Relaxed structures from a DFT study of these cases:
- a 2-atom Ta cluster on θ-TaN(0001), with a full layer of NH in the places of the next N
- a single Ta adatom on θ-TaN(0001), with a full layer of NH in the places of the next N
- a 3-atom Ta cluster on θ-TaN(0001), with a full layer of NH in the places of the next N

They can include metastable forms and reference structures, such as a clean host or a free molecule. Learned potentials proposed many of the starting structures, and made any amorphous part.

A slab (H12N48Ta51, net moment 1.4 μB), relaxed in RPBE with the first 36 atoms held:
111
Lattice="10.1499 0 0 -5.0749 8.79 0 0 0 29.4" pbc="T T F"
Ta 0 0 2
Ta 5.075 0 2
Ta 2.537 1.465 2
Ta 7.612 1.465 2
Ta 0 2.93 2
Ta 5.075 2.93 2
Ta -2.538 4.395 2
Ta 2.537 4.395 2
Ta 0 5.86 2
Ta 5.075 5.86 2
Ta -2.538 7.325 2
Ta 2.537 7.325 2
N 3.383 0 3.44
N 8.458 0 3.44
N 0.846 1.465 3.44
N 5.921 1.465 3.44
N -1.692 2.93 3.44
N 3.383 2.93 3.44
N 0.846 4.395 3.44
N 5.921 4.395 3.44
N -1.692 5.86 3.44
N 3.383 5.86 3.44
N -4.229 7.325 3.44
N 0.846 7.325 3.44
Ta 0 0 4.88
Ta 5.075 0 4.88
Ta 2.537 1.465 4.88
Ta 7.612 1.465 4.88
Ta 0 2.93 4.88
Ta 5.075 2.93 4.88
Ta -2.538 4.395 4.88
Ta 2.537 4.395 4.88
Ta 0 5.86 4.88
Ta 5.075 5.86 4.88
Ta -2.538 7.325 4.88
Ta 2.537 7.325 4.88
N 3.384 0 6.342
N 8.457 0.001 6.343
N 0.847 1.465 6.343
N 5.921 1.464 6.342
N -1.692 2.929 6.342
N 3.383 2.929 6.341
N 0.845 4.396 6.341
N 5.922 4.395 6.341
N -1.692 5.859 6.343
N 3.382 5.861 6.34
N -4.23 7.326 6.341
N 0.845 7.326 6.343
Ta -0.001 0.001 7.812
Ta 5.073 0 7.814
Ta 2.539 1.463 7.813
Ta 7.613 1.466 7.814
Ta -0.001 2.931 7.812
Ta 5.076 2.928 7.8
Ta 2.538 4.396 7.805
Ta 7.612 4.392 7.813
Ta -0.001 5.861 7.812
Ta 5.074 5.86 7.805
Ta -2.538 7.326 7.812
Ta 2.537 7.326 7.816
N 5.92 1.467 9.24
N 3.389 2.93 9.234
N 5.918 4.39 9.235
N 3.389 5.849 9.239
N 3.383 0.003 9.257
N 8.452 0.01 9.262
N 0.858 1.469 9.262
N 8.455 2.932 9.257
N 0.854 4.393 9.253
N -1.702 5.851 9.262
N 0.84 7.335 9.262
N 5.918 7.317 9.253
Ta -0.001 0.004 10.733
Ta 2.52 1.467 10.749
Ta 7.624 1.455 10.75
Ta 0.011 2.929 10.719
Ta 5.073 2.933 10.694
Ta -2.53 4.41 10.749
Ta 2.526 4.385 10.724
Ta -0.003 5.863 10.733
Ta 5.089 5.864 10.724
Ta -2.542 7.315 10.719
Ta 2.542 7.316 10.739
Ta 0.003 8.775 10.75
N 0.824 1.466 11.998
N 0.825 4.399 11.988
N -1.682 5.879 11.998
N -4.222 7.345 11.988
N 0.854 7.31 11.995
N 3.392 8.775 11.995
N 3.385 0.013 12.128
N 5.944 1.424 12.098
N 8.445 2.935 12.129
N 3.351 5.915 12.055
N 3.325 2.963 12.171
N 5.921 4.462 12.171
H -0.985 2.953 12.866
H -2.064 8.189 12.866
H 0.832 1.442 13.016
H 0.851 4.429 13.006
H -1.664 5.86 13.016
H 0.896 7.286 13.011
H 5.888 7.337 13.005
H 3.392 8.728 13.011
Ta 4.138 4.55 13.17
Ta 4.284 1.538 13.292
Ta 6.676 2.92 13.292
H 5.035 3 14.463
H 3.732 0.653 14.8
H 7.716 2.956 14.801
H 3.742 5.231 14.819
